Relaxed structures: I4/mmm In(101) on R-3c Ti2O3(0001)

7 cells of In(101) on 3 of Ti2O3(0001), with [3-1-3] along [10-10]; the film is strained by +0.8% and +0.1% in the plane and −0.6% along its normal. The learned potential PET-MAD placed the film on the substrate, for up to three pairs of terminations. DFT then relaxed up to 6 Å on each side of the interface, with the rest of the substrate held and the rest of the film rigid, and the same atoms of each slab alone.

The interface (In35O54Ti36), relaxed in r2SCAN+rVV10:
125
Lattice="0 8.8162 0 -7.635 -4.4081 0 0 0 40.32" pbc="T T F"
Ti -7.632 1.467 7.38
Ti -2.542 1.467 7.38
Ti -5.087 5.875 7.38
O -6.003 -1.461 7.871
O -3.372 -0.062 7.874
O -5.893 1.516 7.879
O -0.802 1.516 7.879
O -3.458 2.947 7.871
O -5.917 4.346 7.874
O -0.827 4.346 7.874
O -3.348 5.924 7.879
O -0.913 7.355 7.871
Ti -5.089 -0.007 8.916
Ti -2.544 4.401 8.916
Ti 0.001 8.809 8.916
Ti -7.634 -1.466 9.057
Ti -2.544 -1.466 9.057
Ti -5.089 2.942 9.057
O -6.837 -2.971 10.148
O -4.292 1.437 10.148
O -1.747 5.845 10.148
O -4.241 -1.41 10.153
O -6.735 -0.035 10.155
O -1.645 -0.035 10.155
O -6.786 2.998 10.153
O -1.696 2.998 10.153
O -4.19 4.374 10.155
Ti -2.546 1.466 11.172
Ti -5.091 5.875 11.172
Ti -0.001 5.875 11.172
Ti -5.09 -0.002 11.442
Ti -2.545 4.406 11.442
Ti 0 8.814 11.442
O -5.891 -1.552 12.46
O -3.346 0.082 12.46
O -6.034 1.469 12.46
O -0.944 1.469 12.46
O -3.346 2.856 12.46
O -5.891 4.491 12.46
O -0.801 4.491 12.46
O -3.489 5.878 12.46
O -0.801 7.264 12.46
Ti -2.545 -1.469 13.452
Ti -5.09 2.939 13.452
Ti 0 2.939 13.452
Ti -5.09 -2.939 13.763
Ti -2.545 1.469 13.763
Ti 0 5.878 13.763
O -6.834 -2.856 14.755
O -4.146 -1.469 14.755
O -6.834 -0.083 14.755
O -1.744 -0.083 14.755
O -4.289 1.552 14.755
O -6.691 2.939 14.755
O -1.601 2.939 14.755
O -4.289 4.326 14.755
O -1.744 5.96 14.755
Ti -5.09 0.002 15.736
Ti -7.634 4.406 15.738
Ti -2.548 4.406 15.741
Ti -0.002 2.937 16.049
Ti -2.542 -1.468 16.062
Ti -5.089 2.94 16.062
O -5.863 -1.419 17.019
O -3.473 0.027 17.044
O -5.923 1.383 17.04
O -0.846 1.378 17.021
O -3.327 2.986 17.038
O -6.014 4.435 17.042
O -0.919 4.448 17.022
O -3.385 5.794 17.038
O -0.776 7.398 17.04
Ti -5.091 -2.917 18.102
Ti -2.523 1.478 18.108
Ti -0.003 5.854 18.106
Ti -5.102 -0.032 18.312
Ti -0.012 0.009 18.306
Ti -2.517 4.401 18.302
O -6.735 -2.921 19.254
O -4.251 -1.531 19.285
O -6.831 0.037 19.277
O -1.73 0.035 19.29
O -4.191 1.461 19.273
O -6.804 2.891 19.276
O -1.689 2.874 19.264
O -4.26 4.466 19.284
O -1.642 5.889 19.276
Ti -5.078 2.942 19.911
Ti -2.538 7.346 20.036
Ti -7.623 -1.478 20.08
In -4.07 5.95 22.345
In -7.363 -3.506 22.376
In -3.079 0.357 22.399
In -1.909 3.431 22.414
In -0.772 6.588 22.353
In -6.23 -0.346 22.475
In -5.209 2.822 22.698
In -4.373 -0.664 25.023
In -1.114 -0.092 24.976
In -6.753 1.733 25.026
In -3.249 2.409 25.032
In -0.058 3.042 25.025
In -5.476 5.027 25.012
In -2.271 5.58 24.981
In -4.501 -1.102 27.929
In -1.229 -0.473 27.929
In -6.682 1.417 27.929
In -3.41 2.046 27.929
In -0.138 2.676 27.929
In -5.591 4.565 27.929
In -2.319 5.195 27.929
In -5.942 -2.388 30.539
In -4.852 0.761 30.539
In -1.579 1.39 30.539
In -7.033 3.28 30.539
In -3.761 3.909 30.539
In -0.489 4.539 30.539
In -2.67 7.058 30.539
In -7.396 -3.664 33.234
In -6.305 -0.516 33.234
In -3.033 0.114 33.234
In -5.214 2.633 33.234
In -1.942 3.263 33.234
In -4.124 5.782 33.234
In -0.852 6.411 33.234

The strained slab of I4/mmm In(101) alone (In35), relaxed in r2SCAN+rVV10:
35
Lattice="0 8.8162 0 -7.635 -4.4081 0 0 0 24" pbc="T T F"
In -7.475 -3.524 6.696
In -6.381 -0.375 6.696
In -3.109 0.257 6.697
In -5.292 2.774 6.697
In -2.019 3.405 6.696
In -4.202 5.924 6.696
In -0.928 6.552 6.697
In -4.433 -0.854 9.361
In -1.16 -0.225 9.361
In -6.615 1.663 9.361
In -3.342 2.295 9.361
In -0.071 2.924 9.36
In -5.525 4.813 9.361
In -2.254 5.443 9.361
In -5.816 -2.052 11.988
In -2.544 -1.422 11.988
In -4.726 1.097 11.988
In -1.454 1.726 11.988
In -6.907 3.616 11.988
In -3.635 4.245 11.988
In -0.363 4.875 11.988
In -7.258 -3.337 14.598
In -6.167 -0.189 14.598
In -2.895 0.441 14.598
In -5.077 2.96 14.598
In -1.804 3.59 14.598
In -3.986 6.109 14.598
In -0.714 6.738 14.598
In -7.621 -1.465 17.293
In -4.349 -0.836 17.293
In -1.077 -0.206 17.293
In -6.53 1.683 17.293
In -3.258 2.313 17.293
In -5.439 4.832 17.293
In -2.167 5.462 17.293
